Relaxed structures: Pna21 LiB3O5(100) on F-43m CuI(110)

2 cells of LiB3O5(100) on 3 of CuI(110), with [010] along [1-1-2]; the film is strained by +0.3% and +0.0% in the plane and +0.3% along its normal. The learned potential PET-MAD placed the film on the substrate, for up to three pairs of terminations. DFT then relaxed up to 6 Å on each side of the interface, with the rest of the substrate held and the rest of the film rigid, and the same atoms of each slab alone.

The interface (60 B, 27 Cu, 27 I, 20 Li and 100 O atoms), relaxed in r2SCAN+rVV10:
234
Lattice="4.2321 5.9851 0 -8.4643 5.9851 0 0 0 56" pbc="T T F"
I -6.365 7.417 6.971
I -2.132 7.417 6.971
I 2.1 7.417 6.971
Cu -0.018 0.667 8.163
Cu -4.25 6.653 8.163
Cu -0.018 6.653 8.163
Cu -2.094 2.717 9.154
Cu -6.327 8.703 9.154
Cu -2.094 8.703 9.154
I -4.219 4.346 9.286
I 0.013 4.346 9.286
I -4.219 10.332 9.286
Cu -4.226 5.941 11.287
Cu 0.006 5.941 11.287
Cu -4.226 11.926 11.287
I -6.344 7.434 11.409
I -2.112 7.434 11.409
I 2.12 7.434 11.409
Cu -2.116 2.993 13.483
Cu 2.116 2.993 13.483
I -4.232 4.489 13.483
I 0 4.489 13.483
Cu -2.116 8.978 13.483
I -4.232 10.474 13.483
Cu 0 0 15.599
I -2.116 1.496 15.599
Cu -4.232 5.985 15.599
Cu 0 5.985 15.599
I -6.348 7.481 15.599
I -2.116 7.481 15.599
Cu -2.116 2.993 17.715
Cu 2.116 2.993 17.715
I -4.232 4.489 17.715
I 0 4.489 17.715
Cu -2.116 8.978 17.715
I -4.232 10.474 17.715
I -6.311 7.319 19.689
I -2.088 7.465 19.793
I 2.098 7.454 19.838
Cu -4.139 5.872 19.927
Cu -0.012 5.941 19.86
Cu 4.195 5.95 19.991
Cu 1.984 2.813 21.755
Cu -1.945 9.048 21.834
I 0.004 4.394 21.925
I -4.261 10.219 21.912
Cu -1.989 2.694 22.14
I -4.049 4.467 22.088
Cu -0.308 0.772 22.501
I -6.503 7.215 23.772
I -1.745 7.392 23.845
Cu -4.07 6.259 24.018
Cu 0.228 5.528 24.279
I 2.153 7.272 24.313
Li 1.757 3.231 25.607
O 0.142 4.103 25.716
O -4.195 6.513 26.064
Li -2.472 7.105 26.345
B -0.71 4.208 26.702
B -5.116 6.813 26.926
O -1.418 5.402 26.95
O -5.73 8.104 27.024
O -0.991 3.188 27.659
O -5.534 5.909 27.929
B -2.031 5.665 28.139
B -6.309 8.555 28.192
O 1.986 3.876 28.366
O -2.329 6.959 28.353
B -1.773 3.389 28.747
O -2.346 4.636 29.025
B -6.258 6.303 28.994
O 1.678 6.078 29.198
O -6.717 7.603 29.15
O -2.64 9.105 29.29
B 1.788 4.658 29.558
B -2.487 7.683 29.593
O -2.044 2.405 29.668
B 2.422 7.014 29.764
B -1.918 10.02 29.918
O -6.511 5.391 29.992
O 0.514 4.223 30.234
O -3.723 7.185 30.271
O 2.873 4.418 30.525
Li -3.632 5.201 30.533
O -1.357 7.419 30.504
O -0.764 0.739 30.645
Li 0.524 2.258 30.578
O -5 3.738 30.654
B 3.558 5.402 31.128
B -0.661 8.394 31.109
B 0.036 4.944 31.285
B -4.196 7.915 31.318
O -1.276 4.648 31.7
O -5.498 7.626 31.733
O 0.734 5.883 31.947
Li -2.247 2.92 31.96
Li -6.534 5.95 32.01
O -3.498 8.876 31.953
O 0.164 8.18 32.183
O -4.101 11.181 32.219
O 0.954 2.391 32.537
O -3.278 5.384 32.537
B -1.923 5.558 32.528
B -6.155 8.55 32.528
B 0.14 6.853 32.868
B -4.093 9.845 32.868
O -1.252 6.493 33.244
O -5.484 9.485 33.244
O -1.252 2.007 33.37
O -5.484 5 33.37
B 0.141 2.36 33.748
B -4.091 5.352 33.748
O 0.958 6.876 34.076
B 2.312 7.053 34.084
O -3.274 9.868 34.076
B -1.92 10.046 34.084
O 0.139 3.701 34.384
O -4.093 6.694 34.384
O 0.728 1.422 34.699
O -3.504 4.414 34.699
Li 1.959 4.453 34.69
Li -2.273 7.446 34.69
O 2.955 6.158 34.925
O -1.277 9.151 34.925
B 0.02 0.473 35.341
B -4.212 3.466 35.341
B -0.69 3.927 35.445
B -4.922 6.92 35.445
O -0.826 5.243 35.883
O -5.058 8.236 35.883
O -1.389 2.963 36.075
O -5.621 5.955 36.075
Li 0.408 6.776 36.095
Li -3.824 9.768 36.095
O -3.726 2.755 36.4
O -7.958 5.747 36.4
O 2.044 3.896 36.713
B -1.894 5.554 36.71
O -2.188 6.888 36.713
B -6.127 8.547 36.71
B -2.461 3.19 37.034
B -6.693 6.183 37.034
O -2.568 4.619 37.421
O -6.8 7.612 37.421
O 1.659 6.115 37.521
O -2.574 9.108 37.521
B 1.773 4.687 37.91
B -2.459 7.679 37.91
O -2.187 2.397 38.23
O -6.419 5.39 38.23
B 2.337 7.049 38.229
B -1.895 10.042 38.229
O 0.506 4.251 38.538
O -3.726 7.243 38.538
Li 0.413 2.286 38.846
Li -3.819 5.279 38.846
O 2.844 4.457 38.87
O -1.388 7.449 38.87
O -0.826 0.759 39.059
O -5.058 3.752 39.059
B 3.542 5.427 39.494
B -0.69 8.419 39.494
B 0.021 4.962 39.597
B -4.211 7.954 39.597
O -1.275 4.663 40.018
O -5.507 7.656 40.018
Li -2.271 2.957 40.249
Li -6.503 5.949 40.249
O 0.721 5.914 40.244
O -3.511 8.907 40.244
O 0.138 8.194 40.556
O -4.094 11.186 40.556
O 0.954 2.391 40.864
O -3.278 5.384 40.864
B -1.923 5.558 40.855
B -6.155 8.55 40.855
B 0.14 6.853 41.196
B -4.093 9.845 41.196
O -1.252 6.493 41.571
O -5.484 9.485 41.571
O -1.252 2.007 41.698
O -5.484 5 41.698
B 0.141 2.36 42.076
B -4.091 5.352 42.076
O 0.958 6.876 42.404
B 2.312 7.053 42.412
O -3.274 9.868 42.404
B -1.92 10.046 42.412
O 0.145 3.682 42.749
O -4.087 6.675 42.749
O 0.733 1.388 42.991
O -3.499 4.38 42.991
Li 1.95 4.43 42.974
Li -2.282 7.423 42.974
O 2.961 6.132 43.219
O -1.271 9.125 43.219
B 0.032 0.44 43.638
B -4.2 3.432 43.638
B -0.671 3.888 43.829
B -4.903 6.881 43.829
O -0.769 5.213 44.293
O -5.001 8.206 44.293
O -1.367 2.914 44.435
O -5.599 5.906 44.435
Li 0.544 6.723 44.351
Li -3.688 9.716 44.351
O -3.729 2.707 44.687
O -7.961 5.7 44.687
O 2.048 3.887 45.065
B -1.875 5.511 45.085
O -2.184 6.879 45.065
B -6.107 8.504 45.085
B -2.478 3.167 45.369
B -6.71 6.159 45.369
O -2.597 4.59 45.702
O -6.83 7.583 45.702
O 1.797 6.107 45.808
O -2.435 9.1 45.808
B 2.294 4.824 46.044
B -1.938 7.817 46.044
O -2.315 2.407 46.587
O -6.547 5.4 46.587
B 2.11 7.079 46.763
B -2.122 10.072 46.763
O 3.003 4.513 47.142
O -1.229 7.506 47.142
O 2.608 6.698 47.981
O -1.624 9.691 47.981
B 3.343 5.478 48.15
B -0.889 8.47 48.15
Li -2.501 2.218 48.833
Li -6.733 5.211 48.833
O 0.007 8.307 49.051
O -4.225 11.299 49.051

The strained slab of Pna21 LiB3O5(100) alone (60 B, 20 Li and 100 O atoms), relaxed in r2SCAN+rVV10:
180
Lattice="4.2321 5.9851 0 -8.4643 5.9851 0 0 0 38.4" pbc="T T F"
O 0.068 3.677 7.633
O -4.157 6.678 7.638
Li 1.81 3.623 7.803
Li -2.416 6.64 7.833
B -0.814 3.881 8.54
B -5.045 6.876 8.54
O -1.506 5.131 8.709
O -5.746 8.123 8.706
O -1.189 2.929 9.547
O -5.419 5.923 9.546
B -2.055 5.508 9.904
B -6.292 8.502 9.902
O 1.968 3.829 10.077
O -2.262 6.822 10.077
B -1.914 3.251 10.63
B -6.146 6.244 10.629
O -2.407 4.537 10.85
O -6.641 7.53 10.848
O 1.666 6.008 10.967
O -2.565 8.999 10.966
B 1.797 4.586 11.297
B -2.435 7.578 11.297
O -2.176 2.315 11.608
O -6.407 5.308 11.607
B 2.379 6.933 11.591
B -1.852 9.925 11.591
O 0.547 4.119 11.982
O -3.685 7.112 11.981
O 2.909 4.332 12.234
O -1.323 7.325 12.234
Li 0.578 2.15 12.302
Li -3.654 5.142 12.302
O -0.744 0.654 12.386
O -4.975 3.646 12.386
B 3.598 5.311 12.844
B -0.634 8.303 12.844
B 0.074 4.847 13.03
B -4.158 7.84 13.029
O -1.231 4.554 13.448
O -5.463 7.547 13.447
Li -2.24 2.852 13.699
Li -6.472 5.844 13.698
O 0.773 5.801 13.674
O -3.459 8.794 13.674
O 0.18 8.097 13.929
O -4.052 11.089 13.929
O 0.993 2.308 14.264
O -3.239 5.301 14.264
B -1.884 5.475 14.256
B -6.116 8.467 14.256
B 0.178 6.77 14.596
B -4.054 9.762 14.596
O -1.213 6.41 14.972
O -5.446 9.402 14.972
O -1.213 1.924 15.098
O -5.445 4.917 15.098
B 0.18 2.277 15.476
B -4.052 5.269 15.476
O 0.997 6.793 15.804
B 2.351 6.97 15.812
O -3.235 9.785 15.804
B -1.881 9.963 15.812
O 0.178 3.618 16.112
O -4.054 6.611 16.112
O 0.767 1.339 16.427
O -3.465 4.331 16.427
Li 1.998 4.37 16.418
Li -2.234 7.363 16.418
O 2.994 6.076 16.653
O -1.238 9.068 16.653
B 0.059 0.39 17.069
B -4.173 3.383 17.069
B -0.651 3.845 17.173
B -4.883 6.837 17.173
O -0.787 5.16 17.61
O -5.019 8.153 17.61
O -1.35 2.88 17.803
O -5.582 5.872 17.803
Li 0.447 6.693 17.823
Li -3.785 9.685 17.823
O -3.687 2.672 18.127
O -7.919 5.665 18.127
O 2.083 3.813 18.441
B -1.855 5.471 18.438
O -2.149 6.805 18.441
B -6.088 8.464 18.438
B -2.422 3.107 18.762
B -6.654 6.1 18.762
O -2.53 4.536 19.149
O -6.762 7.529 19.149
O 1.697 6.032 19.249
O -2.535 9.025 19.249
B 1.812 4.604 19.638
B -2.42 7.596 19.638
O -2.148 2.314 19.958
O -6.381 5.307 19.958
B 2.376 6.966 19.957
B -1.857 9.959 19.957
O 0.544 4.168 20.266
O -3.688 7.161 20.266
Li 0.452 2.203 20.574
O 2.883 4.374 20.598
Li -3.78 5.196 20.574
O -1.349 7.367 20.598
O -0.787 0.676 20.787
O -5.019 3.669 20.787
B 3.581 5.344 21.221
B -0.651 8.336 21.221
B 0.06 4.879 21.325
B -4.172 7.871 21.325
O -1.236 4.58 21.745
O -5.468 7.573 21.745
Li -2.232 2.874 21.977
O 0.76 5.831 21.971
Li -6.464 5.867 21.977
O -3.472 8.824 21.971
O 0.177 8.111 22.284
O -4.055 11.103 22.284
O 0.993 2.308 22.592
O -3.239 5.301 22.592
B -1.884 5.475 22.583
B -6.116 8.467 22.583
B 0.178 6.77 22.923
B -4.054 9.762 22.923
O -1.213 6.41 23.299
O -5.446 9.402 23.299
O -1.213 1.924 23.426
O -5.445 4.917 23.426
B 0.18 2.277 23.804
B -4.052 5.269 23.804
O 0.997 6.793 24.131
B 2.351 6.97 24.14
O -3.235 9.785 24.131
B -1.881 9.963 24.14
O 0.183 3.599 24.477
O -4.049 6.592 24.477
O 0.772 1.305 24.718
O -3.461 4.297 24.718
Li 1.989 4.347 24.702
Li -2.243 7.34 24.702
O 2.999 6.049 24.947
O -1.233 9.042 24.947
B 0.071 0.357 25.366
B -4.161 3.349 25.366
B -0.632 3.805 25.557
B -4.864 6.798 25.557
O -0.73 5.13 26.02
O -4.962 8.123 26.02
Li 0.583 6.64 26.079
Li -3.649 9.633 26.079
O -1.328 2.831 26.163
O -5.561 5.823 26.163
O -3.69 2.624 26.414
O -7.922 5.617 26.414
O 2.086 3.804 26.793
B -1.836 5.428 26.813
O -2.146 6.796 26.793
B -6.069 8.421 26.813
B -2.439 3.084 27.097
B -6.672 6.077 27.097
O -2.559 4.508 27.43
O -6.791 7.5 27.43
O 1.836 6.024 27.536
O -2.396 9.017 27.536
B 2.332 4.741 27.772
B -1.9 7.734 27.772
O -2.276 2.324 28.315
O -6.508 5.317 28.315
B 2.148 6.996 28.491
B -2.084 9.989 28.491
O 3.042 4.431 28.87
O -1.19 7.423 28.87
O 2.647 6.615 29.709
O -1.585 9.608 29.709
B 3.382 5.395 29.877
B -0.85 8.387 29.877
Li -2.463 2.135 30.561
Li -6.695 5.128 30.561
O 0.046 8.224 30.779
O -4.186 11.216 30.779

The interface (60 B, 27 Cu, 27 I, 20 Li and 100 O atoms), relaxed in r2SCAN+rVV10:
234
Lattice="4.2321 5.9851 0 -8.4643 5.9851 0 0 0 53.76" pbc="T T F"
I -6.365 7.417 6.936
I -2.132 7.417 6.936
I 2.1 7.417 6.936
Cu -0.018 0.667 8.127
Cu -4.25 6.653 8.127
Cu -0.018 6.653 8.127
Cu -2.094 2.717 9.118
Cu -6.327 8.703 9.118
Cu -2.094 8.703 9.118
I -4.219 4.346 9.25
I 0.013 4.346 9.25
I -4.219 10.332 9.25
Cu -4.226 5.941 11.251
Cu 0.006 5.941 11.251
Cu -4.226 11.926 11.251
I -6.344 7.434 11.373
I -2.112 7.434 11.373
I 2.12 7.434 11.373
Cu -2.116 2.993 13.447
Cu 2.116 2.993 13.447
I -4.232 4.489 13.447
I 0 4.489 13.447
Cu -2.116 8.978 13.447
I -4.232 10.474 13.447
Cu 0 0 15.563
I -2.116 1.496 15.563
Cu -4.232 5.985 15.563
Cu 0 5.985 15.563
I -6.348 7.481 15.563
I -2.116 7.481 15.563
Cu -2.116 2.993 17.68
Cu 2.116 2.993 17.68
I -4.232 4.489 17.68
I 0 4.489 17.68
Cu -2.116 8.978 17.68
I -4.232 10.474 17.68
I -6.343 7.428 19.73
I -2.104 7.404 19.731
Cu 4.221 5.968 19.8
I 2.117 7.462 19.804
Cu 0.033 5.917 19.869
Cu -4.225 5.941 19.986
I -4.294 4.279 21.935
I 0.013 4.373 21.934
Cu -2.388 8.73 21.906
Cu -6.239 8.845 21.875
I -4.265 10.478 21.916
Cu -2.15 2.818 22.036
Cu -4.137 6.811 22.565
Cu 0.108 6.516 23.302
I -6.291 7.335 23.924
I -2.118 7.453 24.088
I -1.937 1.421 24.207
Cu -4.163 11.722 24.174
O -3.587 10.892 25.879
O -0.52 5.874 26.492
O -4.865 8.93 26.48
B -3.759 9.774 26.528
Li -6.175 5.178 26.696
B 0.398 6.799 26.996
B -0.528 4.656 27.069
B -4.801 7.725 27.08
O 0.225 8.063 27.233
O -5.976 6.998 27.346
O -1.749 4.049 27.363
O 1.639 6.214 27.476
O -2.753 9.423 27.497
Li -2.118 2.156 27.573
O 0.6 4.072 27.6
O -3.643 7.224 27.614
B 1.54 4.985 28.051
B -2.791 8.2 28.119
B -2.344 4.758 28.396
B -6.55 7.568 28.462
O -3.66 4.523 28.708
O 0.577 1.389 28.753
Li -0.323 8.727 28.88
O -1.599 5.631 29.094
O 2.258 4.734 29.173
O -5.804 8.398 29.21
O -2.097 7.958 29.259
Li 3.755 5.854 29.377
O -1.39 2.146 29.649
B -0.041 2.332 29.593
B -4.295 5.394 29.601
O -5.628 5.189 29.68
B 2.089 3.502 29.979
B -2.187 6.651 29.959
O 0.655 3.263 30.295
O -3.592 6.327 30.31
O 0.649 7.75 30.475
O -3.6 10.758 30.509
B -2.207 2.127 30.863
B -6.42 5.124 30.87
O -1.398 6.696 31.195
B -0.039 6.834 31.201
O -5.631 9.652 31.217
B -4.267 9.816 31.217
O -2.197 3.461 31.499
O -6.428 6.46 31.513
O -1.613 1.178 31.808
O -5.845 4.171 31.808
Li -0.382 4.21 31.799
Li -4.614 7.202 31.799
O 0.615 5.915 32.034
O -3.617 8.907 32.034
B 1.911 6.214 32.45
B -2.321 9.207 32.45
B -3.03 3.684 32.554
B -7.262 6.676 32.554
O 1.066 2.007 32.992
O -3.167 5 32.992
O -3.729 2.719 33.185
Li 2.3 3.539 33.204
O -7.962 5.712 33.185
Li -1.932 6.532 33.204
O 2.398 5.504 33.509
O -1.834 8.496 33.509
B -0.003 2.318 33.819
O -0.297 3.652 33.823
B -4.235 5.311 33.819
O -4.529 6.645 33.823
B 3.663 5.939 34.144
B -0.569 8.931 34.144
O -0.677 1.383 34.53
O -4.909 4.375 34.53
O -0.682 5.872 34.63
O -4.914 8.864 34.63
B -0.568 4.443 35.02
B -4.8 7.436 35.02
B -0.004 6.806 35.338
O -0.296 8.139 35.339
B -4.236 9.798 35.338
O -4.528 11.131 35.339
O -1.835 4.007 35.647
O -6.067 7 35.647
Li -1.927 2.042 35.956
O 0.503 4.213 35.979
Li -6.159 5.035 35.956
O -3.729 7.206 35.979
O 1.065 6.501 36.168
O -3.167 9.493 36.168
B 1.201 5.183 36.603
B -3.031 8.176 36.603
B -2.319 4.718 36.707
B -6.552 7.71 36.707
O 0.617 1.427 37.127
O -3.615 4.42 37.127
O -1.619 5.671 37.353
Li 3.853 5.706 37.358
O -5.851 8.663 37.353
Li -0.379 8.698 37.358
O 2.03 4.957 37.665
O -2.202 7.95 37.665
O -1.387 2.148 37.973
B -0.031 2.321 37.965
O -5.619 5.14 37.973
B -4.263 5.314 37.965
B 2.031 3.616 38.305
B -2.201 6.609 38.305
O 0.639 3.257 38.681
O -3.593 6.249 38.681
O 0.639 7.749 38.807
O -3.593 10.741 38.807
B -2.199 2.116 39.185
B -6.431 5.109 39.185
O -1.383 6.632 39.513
B -0.028 6.809 39.521
O -5.615 9.625 39.513
B -4.261 9.802 39.521
O -2.201 3.457 39.821
O -6.433 6.45 39.821
O -1.613 1.178 40.136
O -5.845 4.171 40.136
Li -0.382 4.21 40.127
Li -4.614 7.202 40.127
O 0.615 5.915 40.361
O -3.617 8.907 40.361
B 1.911 6.214 40.778
B -2.321 9.207 40.778
B -3.03 3.684 40.881
B -7.262 6.676 40.881
O 1.066 2.007 41.319
O -3.167 5 41.319
O -3.729 2.719 41.512
Li 2.3 3.539 41.532
O -7.962 5.712 41.512
Li -1.932 6.532 41.532
O 2.398 5.504 41.836
O -1.834 8.496 41.836
B -0.018 2.328 42.129
O -0.311 3.664 42.107
B -4.25 5.32 42.129
O -4.543 6.657 42.107
B 3.659 5.95 42.46
B -0.574 8.943 42.46
O -0.677 1.392 42.852
O -4.91 4.385 42.852
O -0.674 5.867 42.994
O -4.906 8.86 42.994
B -0.458 4.435 43.333
B -4.69 7.428 43.333
B -0.043 6.837 43.703
O -0.356 8.164 43.672
B -4.275 9.829 43.703
O -4.588 11.157 43.672
O -1.594 3.9 44.104
O 0.736 4.247 44.148
O -5.826 6.893 44.104
O -3.496 7.24 44.148
Li -1.834 1.991 44.466
Li -6.066 4.984 44.466
O 1.009 6.558 44.577
O -3.223 9.551 44.577
B 1.251 5.24 44.89
B -2.982 8.233 44.89
B -2.014 4.473 45.252
B -6.247 7.466 45.252
Li 3.735 5.871 45.58
Li -0.497 8.864 45.58
O -1.471 5.67 45.7
O -5.703 8.663 45.7
O -3.108 3.962 45.891
O -7.34 6.955 45.891
O 2.05 4.911 45.974
O -2.183 7.904 45.974
O -1.084 1.644 46.129
O -5.316 4.637 46.129
B 1.846 3.554 46.231
B -2.386 6.546 46.231
B 0.158 1.937 46.344
B -4.074 4.929 46.344
O 0.695 3.146 46.815
O -3.537 6.138 46.815

The strained slab of Pna21 LiB3O5(100) alone (60 B, 20 Li and 100 O atoms), relaxed in r2SCAN+rVV10:
180
Lattice="4.2321 5.9851 0 -8.4643 5.9851 0 0 0 33.6" pbc="T T F"
O -0.569 5.886 6.667
O -4.801 8.879 6.667
B 0.395 6.795 7.128
B -3.837 9.787 7.129
B -0.553 4.658 7.234
B -4.785 7.65 7.234
O 0.266 8.068 7.333
O -3.966 11.06 7.333
O -1.761 4.007 7.495
O -5.993 6.999 7.495
O 1.634 6.204 7.572
O -2.598 9.197 7.572
O 0.587 4.082 7.742
O -3.645 7.074 7.742
Li -2.097 2.091 7.858
Li -6.33 5.083 7.859
B 1.526 4.997 8.199
B -2.706 7.99 8.2
B -2.341 4.649 8.577
B -6.574 7.641 8.577
O 0.565 1.445 8.884
O -3.666 4.438 8.883
Li 3.927 5.647 9.014
Li -0.305 8.64 9.014
O -1.581 5.47 9.32
O -5.814 8.462 9.32
O 2.2 4.79 9.351
O -2.032 7.783 9.352
O -1.41 2.189 9.784
B -0.054 2.344 9.754
O -5.642 5.182 9.784
B -4.286 5.336 9.754
B 2.068 3.544 10.129
B -2.164 6.537 10.129
O 0.646 3.265 10.466
O -3.587 6.258 10.466
O 0.638 7.749 10.613
O -3.594 10.742 10.614
B -2.209 2.127 11.004
B -6.441 5.12 11.004
B -0.039 6.83 11.345
B -4.271 9.822 11.345
O -1.399 6.665 11.357
O -5.631 9.658 11.357
O -2.201 3.463 11.637
O -6.433 6.456 11.637
O -1.612 1.182 11.943
O -5.844 4.174 11.943
Li -0.381 4.214 11.934
Li -4.613 7.206 11.934
O 0.615 5.918 12.168
O -3.617 8.911 12.168
B 1.912 6.218 12.584
B -2.32 9.211 12.584
B -3.03 3.688 12.688
B -7.262 6.68 12.688
O 1.066 2.011 13.126
O -3.166 5.003 13.126
O -3.729 2.723 13.319
Li 2.3 3.543 13.338
O -7.961 5.715 13.319
Li -1.932 6.536 13.338
O 2.398 5.508 13.643
O -1.834 8.5 13.643
B -0.003 2.322 13.954
O -0.296 3.656 13.957
B -4.235 5.314 13.954
O -4.528 6.649 13.957
B 3.663 5.943 14.278
B -0.569 8.935 14.278
O -0.676 1.387 14.665
O -4.909 4.379 14.665
O -0.682 5.875 14.764
O -4.914 8.868 14.764
B -0.568 4.447 15.154
B -4.8 7.439 15.154
B -0.003 6.809 15.473
O -0.295 8.143 15.473
B -4.236 9.802 15.473
O -4.527 11.135 15.473
O -1.835 4.011 15.781
O -6.067 7.004 15.781
Li -1.927 2.046 16.09
O 0.504 4.217 16.113
Li -6.159 5.039 16.09
O -3.728 7.21 16.113
O 1.066 6.504 16.302
O -3.166 9.497 16.302
B 1.202 5.187 16.737
B -3.031 8.179 16.737
B -2.319 4.722 16.841
B -6.551 7.714 16.841
O 0.617 1.431 17.261
O -3.615 4.423 17.261
O -1.619 5.675 17.487
Li 3.853 5.71 17.492
O -5.851 8.667 17.487
Li -0.379 8.702 17.492
O 2.03 4.961 17.799
O -2.202 7.954 17.799
O -1.386 2.151 18.107
B -0.031 2.325 18.099
O -5.618 5.144 18.107
B -4.263 5.318 18.099
B 2.031 3.62 18.439
B -2.201 6.613 18.439
O 0.64 3.26 18.814
O -3.592 6.253 18.814
O 0.64 7.753 18.941
O -3.592 10.745 18.941
B -2.199 2.12 19.319
B -6.431 5.112 19.319
O -1.382 6.636 19.647
O -5.614 9.628 19.647
B -0.028 6.813 19.655
B -4.26 9.806 19.655
O -2.201 3.461 19.955
O -6.433 6.454 19.955
O -1.612 1.182 20.27
O -5.844 4.174 20.27
Li -0.381 4.214 20.261
Li -4.613 7.206 20.261
O 0.615 5.918 20.496
O -3.617 8.911 20.496
B 1.912 6.218 20.912
B -2.32 9.211 20.912
B -3.03 3.688 21.016
B -7.262 6.68 21.016
O 1.066 2.011 21.453
O -3.166 5.003 21.453
O -3.729 2.723 21.646
O -7.961 5.715 21.646
Li 2.3 3.543 21.666
Li -1.932 6.536 21.666
O 2.398 5.508 21.97
O -1.834 8.5 21.97
O -0.311 3.668 22.241
O -4.543 6.661 22.241
B -0.017 2.331 22.263
B -4.25 5.324 22.263
B 3.659 5.954 22.594
B -0.573 8.947 22.594
O -0.677 1.396 22.987
O -4.909 4.389 22.987
O -0.674 5.871 23.128
O -4.906 8.863 23.128
B -0.458 4.439 23.467
B -4.69 7.431 23.467
B -0.042 6.841 23.838
O -0.355 8.168 23.806
B -4.274 9.833 23.838
O -4.587 11.16 23.806
O -1.594 3.904 24.238
O -5.826 6.896 24.238
O 0.737 4.251 24.282
O -3.495 7.244 24.282
Li -1.833 1.995 24.6
Li -6.066 4.987 24.6
O 1.009 6.562 24.711
O -3.223 9.555 24.711
B 1.251 5.244 25.024
B -2.981 8.237 25.024
B -2.014 4.477 25.386
B -6.246 7.47 25.386
Li 3.735 5.875 25.714
Li -0.497 8.868 25.714
O -1.471 5.674 25.834
O -5.703 8.667 25.834
O -3.107 3.966 26.025
O -7.34 6.959 26.025
O 2.05 4.915 26.108
O -2.182 7.908 26.108
O -1.084 1.648 26.263
O -5.316 4.641 26.263
B 1.847 3.557 26.365
B -2.386 6.55 26.365
B 0.158 1.94 26.478
B -4.074 4.933 26.478
O 0.695 3.149 26.949
O -3.537 6.142 26.949
